Relaxed point defects in CdZn4Te4Se (Imm2)

Each is one defect in a periodic cell, named by the atoms that it adds and removes. Nearby atoms may have rearranged, and its site needn't be the most stable one. Unless it was free, the lattice is the bulk crystal's, which may come from another functional.

One interstitial Si atom (Cd8Se8SiTe32Zn32), relaxed in r2SCAN+rVV10 with the lattice free:
81
Lattice="-8.679 -0.0917 -6.1125 -8.6463 -0.0658 6.0661 0.147 21.5506 -18.2222" pbc="T T T"
Zn -10.614 19.394 -21.061
Cd -8.462 21.449 -18.239
Zn -8.46 17.108 -17.998
Te -8.479 14.961 -16.469
Te -12.777 19.234 -16.514
Te -17.102 19.306 -16.51
Te -8.451 19.262 -16.479
Te -4.084 19.36 -16.458
Zn -6.265 15.239 -15.052
Zn -10.634 15.063 -14.962
Zn -14.93 19.386 -15.007
Zn -10.624 19.391 -15.001
Zn -6.272 19.504 -15.005
Te -11.034 12.755 -13.684
Te -6.179 13.114 -13.485
Te -10.598 17.224 -13.454
Te -6.224 17.339 -13.479
Te -14.891 17.299 -13.363
Te -1.923 17.29 -13.439
Zn -8.793 8.245 -12.041
Zn -9.343 12.045 -11.955
Zn -4.018 12.834 -11.99
Zn -8.399 17.346 -12.025
Zn -12.989 12.723 -11.912
Zn -12.72 17.146 -11.89
Zn -4.085 17.161 -11.911
Si -7.467 13.094 -11.206
Se -4.282 10.701 -10.795
Se -13.094 10.646 -10.624
Se -8.933 10.114 -10.547
Te -12.725 14.944 -10.452
Te -8.68 6.22 -10.418
Te -4.102 15.011 -10.398
Te -8.276 15.367 -10.299
Cd -6.59 11.219 -9.518
Cd -2.197 10.562 -9.218
Zn -10.868 6.274 -8.96
Cd -11.013 10.531 -9.006
Cd -15.236 10.677 -9.014
Zn -6.53 6.436 -8.865
Zn -10.569 15.076 -8.921
Zn -6.156 15.241 -8.712
Te -6.52 8.733 -7.577
Te -10.563 12.881 -7.473
Te -10.844 4.132 -7.412
Te -6.499 4.239 -7.389
Te -15.223 8.387 -7.395
Te -2.263 8.441 -7.412
Te -10.848 8.342 -7.321
Te -6.401 13.029 -7.307
Cd -8.649 0.014 -6.114
Zn -8.575 8.642 -5.959
Zn -13.014 4.235 -5.912
Zn -8.675 4.333 -5.9
Zn -4.33 4.357 -5.884
Zn -13.043 8.492 -5.907
Zn -4.468 8.683 -5.937
Zn -8.521 12.809 -5.82
Se -8.617 10.705 -4.569
Te -12.977 2.102 -4.367
Te -8.648 2.191 -4.359
Te -4.303 2.197 -4.36
Te -13.043 6.355 -4.366
Te -8.657 6.482 -4.385
Te -4.352 6.516 -4.374
Zn -15.133 2.01 -2.863
Zn -10.811 1.992 -2.866
Zn -6.471 2.059 -2.874
Zn -10.851 6.269 -2.909
Zn -6.505 6.357 -2.86
Zn -2.15 2.069 -2.843
Se -15.114 -0.082 -1.562
Se -6.447 -0.018 -1.555
Se -10.781 -0.082 -1.541
Te -10.813 4.146 -1.335
Te -6.484 4.203 -1.33
Cd -12.954 -0.087 -0.012
Cd -4.295 -0.001 0
Zn -8.647 4.174 0.181
Te -8.619 2.075 1.743
Se -10.779 -0.082 4.528
